Relaxed surfaces of In5Zr2Sc2Co2 (Pbam)

Miller indices refer to the conventional cell with roughly a = 17.5 Å, b = 7.7 Å, c = 3.3 Å. A slab's termination, or an adsorbate's site, needn't be the most stable one. Unless it was free, the lattice is the bulk crystal's, which may come from another functional.

A (100) slab (8 Co, 20 In, 8 Sc and 8 Zr atoms, net moment 0.2 μB), relaxed in r2SCAN with the first 22 atoms held:
44
Lattice="6.6637 0 0 0 7.4753 0 0 0 32.803" pbc="T T F"
Zr 0 5.314 12.449
Zr 3.332 5.314 12.449
Co 1.666 3.155 12.954
Co 4.998 3.155 12.954
In 1.666 0.282 13.622
In 4.998 0.282 13.622
Sc 0 2.589 14.891
Sc 3.332 2.589 14.891
In 1.666 5.071 15.137
In 4.998 5.071 15.137
In 0 0 16.401
In 3.332 0 16.401
In 1.666 2.405 17.666
In 4.998 2.405 17.666
Sc 0 4.887 17.912
Sc 3.332 4.887 17.912
In 1.666 7.194 19.181
In 4.998 7.194 19.181
Co 1.666 4.32 19.849
Co 4.998 4.32 19.849
Zr 0 2.162 20.354
Zr 3.332 2.162 20.354
In 0 3.532 7.755
In 1.781 1.345 8.719
In 4.882 1.345 8.719
Sc 0 6.362 9.082
Sc 3.332 6.366 9.136
In 1.709 4.011 10.262
In 4.954 4.011 10.262
Co 1.642 6.919 10.952
Co 5.022 6.919 10.952
Zr 0 1.638 11.415
Zr 3.332 1.598 11.489
Zr 0 5.877 21.314
Zr 3.332 5.837 21.388
Co 1.69 0.556 21.851
Co 4.974 0.556 21.851
In 1.623 3.464 22.541
In 5.041 3.464 22.541
Sc 0 1.11 23.667
Sc 3.332 1.113 23.721
In 1.55 6.131 24.084
In 5.113 6.131 24.084
In 3.332 3.943 25.048

A (100) slab (4 Co, 10 In, 4 Sc and 4 Zr atoms, net moment 0.2 μB), relaxed in r2SCAN with the first 9 atoms held:
22
Lattice="3.3318 0 0 0 7.4753 0 0 0 31.5384" pbc="T T F"
Zr 0 5.314 12.449
Co 1.666 3.155 12.954
In 1.666 0.282 13.622
Sc 0 2.589 14.891
In 1.666 5.071 15.137
In 0 0 16.401
In 1.666 2.405 17.666
Sc 0 4.887 17.912
In 1.666 7.194 19.181
In 0 3.547 7.555
In 1.666 1.25 8.715
Sc 0 6.279 9.062
In 1.666 3.997 10.28
Co 1.666 6.884 10.934
Zr 0 1.609 11.456
Co 1.666 4.315 19.857
Zr 0 2.205 20.36
Zr 0 5.844 21.337
Co 1.666 0.556 21.822
In 1.666 3.489 22.623
Sc 0 1.12 23.638
In 1.666 6.136 24.071
